Relaxed surfaces of Ti7N8 (R3m)

Miller indices refer to the conventional cell with roughly a = 11.9 Å, c = 14.6 Å. A slab's termination, or an adsorbate's site, needn't be the most stable one. Unless it was free, the lattice is the bulk crystal's, which may come from another functional.

A (10-11) slab (64 N and 56 Ti atoms), relaxed in r2SCAN with the first 60 atoms held:
120
Lattice="8.417 0 0 0.0209 8.4169 0 0 0 29.5743" pbc="T T F"
Ti 0.033 1.979 11.626
N 6.318 2.104 11.579
N 2.127 2.153 11.648
N 4.234 4.193 11.65
N 6.28 6.296 11.648
Ti 6.459 8.389 11.626
N 4.304 0.006 11.66
Ti 4.236 2.045 11.684
N 8.421 4.113 11.66
Ti 2.046 4.237 11.657
Ti 6.382 4.186 11.684
N 2.201 6.231 11.667
Ti 4.195 6.382 11.657
N 8.312 0.106 11.76
Ti 0.054 8.384 13.633
Ti 4.236 0.025 13.7
Ti 2.099 2.031 13.691
Ti 4.277 4.15 13.739
Ti 8.403 4.181 13.7
Ti 6.401 6.323 13.691
Ti 2.08 6.352 13.655
N 0.086 2.099 13.758
N 4.173 2.094 13.754
N 2.121 4.204 13.753
N 6.333 4.249 13.754
N 0.028 6.29 13.807
N 4.229 6.306 13.753
N 6.339 8.336 13.758
N 2.148 8.405 13.807
Ti 6.382 0.019 15.84
Ti 8.403 2.035 15.84
Ti 4.277 2.074 15.81
Ti 6.353 4.145 15.81
N 0.025 4.183 15.847
N 0.025 8.413 15.767
N 4.255 8.402 15.847
N 2.121 2.088 15.863
N 6.333 2.089 15.909
Ti 2.108 4.198 15.862
N 4.229 4.199 15.863
N 2.122 6.311 15.882
Ti 4.235 6.319 15.862
N 6.345 6.301 15.863
Ti 0.023 6.371 15.892
Ti 2.067 8.409 15.892
N 0.019 6.216 17.886
N 2.222 8.414 17.886
Ti 2.08 1.985 18.012
Ti 6.401 2.021 17.982
N 0.028 2.137 17.95
N 4.229 2.082 17.966
Ti 0.023 4.222 18.036
N 2.122 4.212 17.976
Ti 4.235 4.192 17.984
N 6.345 4.193 17.966
N 4.22 6.306 17.976
Ti 6.448 6.342 18.012
Ti 4.216 8.404 18.036
N 6.301 8.395 17.95
Ti 1.999 6.434 18.104
N 8.409 0.008 7.198
N 4.222 0 7.391
N 2.112 2.108 7.418
N 6.314 2.108 7.399
N 0.011 4.195 7.391
N 4.214 4.214 7.424
N 2.121 6.311 7.425
N 6.325 6.31 7.418
Ti 0.018 6.359 7.503
Ti 2.079 8.415 7.503
Ti 0.018 2.039 7.568
Ti 4.206 2.082 7.558
Ti 2.087 4.226 7.582
Ti 6.345 4.216 7.558
Ti 4.206 6.341 7.582
Ti 6.399 8.404 7.568
N 2.16 0.007 9.379
N 8.425 6.257 9.379
N 0.012 2.142 9.514
N 4.208 2.095 9.535
Ti 6.362 2.06 9.547
N 2.102 4.239 9.541
N 6.332 4.214 9.535
N 4.193 6.325 9.541
N 6.296 8.41 9.514
Ti 4.171 0.011 9.644
Ti 2.075 2.033 9.61
Ti 4.222 4.206 9.603
Ti 8.417 4.246 9.644
Ti 6.4 6.347 9.61
Ti 2.006 6.427 9.71
Ti 0.025 1.965 20.041
N 6.349 2.073 20.009
Ti 6.473 8.397 20.041
Ti 4.295 2.031 20.095
N 2.14 2.113 20.083
N 0.03 4.091 20.118
Ti 6.397 4.127 20.095
Ti 2.073 4.21 20.051
N 4.247 4.18 20.095
N 2.196 6.236 20.119
N 6.32 6.282 20.083
Ti 4.223 6.354 20.051
N 4.347 8.397 20.118
N 8.338 0.079 20.346
Ti 2.143 1.962 22.031
Ti 4.264 4.163 22.046
Ti 6.471 6.279 22.031
Ti 2.045 6.388 22.007
N 4.118 2.094 22.116
Ti 0.04 4.117 22.061
N 6.334 4.304 22.116
Ti 4.321 8.387 22.061
Ti 8.383 0.034 22.162
N 0.151 2.117 22.19
N 2.128 4.214 22.158
N 4.218 6.299 22.158
N 6.321 8.271 22.19
N 0.031 6.296 22.373
N 2.142 8.402 22.373

A (10-11) slab (64 N and 56 Ti atoms), relaxed in r2SCAN with the first 60 atoms held:
120
Lattice="8.417 0 0 0.0209 8.4169 0 0 0 29.5569" pbc="T T F"
Ti 2.08 6.352 11.536
Ti 0.054 8.384 11.514
Ti 4.236 0.025 11.581
Ti 2.099 2.031 11.572
N 0.086 2.099 11.639
N 4.173 2.094 11.635
N 2.121 4.204 11.634
Ti 4.277 4.15 11.62
N 6.333 4.249 11.635
Ti 8.403 4.181 11.581
N 4.229 6.306 11.634
Ti 6.401 6.323 11.572
N 6.339 8.336 11.639
N 0.028 6.29 11.688
N 2.148 8.405 11.688
N 0.025 8.413 13.648
Ti 6.382 0.019 13.721
Ti 8.403 2.035 13.721
N 2.121 2.088 13.744
Ti 4.277 2.074 13.691
Ti 6.353 4.145 13.691
N 0.025 4.183 13.728
Ti 2.108 4.198 13.743
N 4.229 4.199 13.744
Ti 4.235 6.319 13.743
N 6.345 6.301 13.744
N 4.255 8.402 13.728
N 6.333 2.089 13.79
N 2.122 6.311 13.763
Ti 0.023 6.371 13.773
Ti 2.067 8.409 13.773
N 0.028 2.137 15.831
N 4.229 2.082 15.847
N 6.345 4.193 15.847
N 0.019 6.216 15.767
N 2.222 8.414 15.767
N 6.301 8.395 15.831
Ti 2.08 1.985 15.893
Ti 6.401 2.021 15.864
Ti 0.023 4.222 15.917
N 2.122 4.212 15.857
Ti 4.235 4.192 15.865
N 4.22 6.306 15.857
Ti 6.448 6.342 15.893
Ti 4.216 8.404 15.917
Ti 1.999 6.434 15.986
Ti 0.054 1.958 17.924
N 2.148 2.132 17.946
N 6.339 2.083 17.877
N 4.255 4.172 17.948
N 6.301 6.275 17.946
Ti 6.48 8.368 17.924
Ti 4.257 2.024 17.982
N 0.025 4.092 17.958
Ti 2.067 4.216 17.955
Ti 6.403 4.165 17.982
N 2.222 6.211 17.965
Ti 4.216 6.361 17.955
N 4.346 8.402 17.958
N 8.333 0.085 18.058
N 2.267 0.017 7.209
N 8.415 6.15 7.209
N 4.199 2.12 7.429
N 0.009 2.225 7.43
N 6.307 4.223 7.429
N 6.213 8.414 7.43
Ti 2.066 1.885 7.538
Ti 6.388 2.034 7.459
N 2.118 4.255 7.459
N 4.178 6.31 7.459
Ti 6.547 6.356 7.538
Ti 0.071 4.219 7.563
Ti 4.18 4.247 7.558
Ti 1.917 6.516 7.638
Ti 4.219 8.357 7.563
N 6.324 2.098 9.359
Ti 0.039 1.977 9.51
N 2.117 2.119 9.481
N 0.016 4.125 9.53
N 4.231 4.196 9.504
N 2.162 6.271 9.509
N 6.313 6.305 9.481
N 4.313 8.412 9.53
Ti 6.461 8.382 9.51
N 8.311 0.106 9.636
Ti 4.216 2.035 9.558
Ti 2.056 4.235 9.571
Ti 6.392 4.206 9.558
Ti 4.198 6.372 9.571
Ti 0.082 8.356 19.936
Ti 4.232 -0.001 19.977
Ti 2.13 2.053 19.962
Ti 4.283 4.144 19.994
Ti 0.011 4.185 19.977
Ti 2.135 6.298 19.965
Ti 6.38 6.292 19.962
N 0.09 2.057 20.092
N 4.211 2.066 20.076
N 2.138 4.178 20.061
N 6.361 4.211 20.076
N 4.254 6.289 20.061
N 6.381 8.332 20.092
N 0.052 6.281 20.17
N 2.156 8.38 20.17
Ti 6.349 0.025 22.003
Ti 4.306 2.072 22.005
Ti 8.397 2.068 22.003
Ti 2.145 4.149 22.027
Ti 6.356 4.116 22.005
Ti 4.284 6.283 22.027
Ti 0.024 6.276 22.108
Ti 2.162 8.409 22.108
N 2.144 2.065 22.199
N 0.048 4.169 22.168
N 4.247 4.18 22.17
N 2.145 6.287 22.211
N 6.368 6.278 22.199
N 0.051 8.386 22.176
N 4.269 8.379 22.168
N 6.353 2.07 22.33
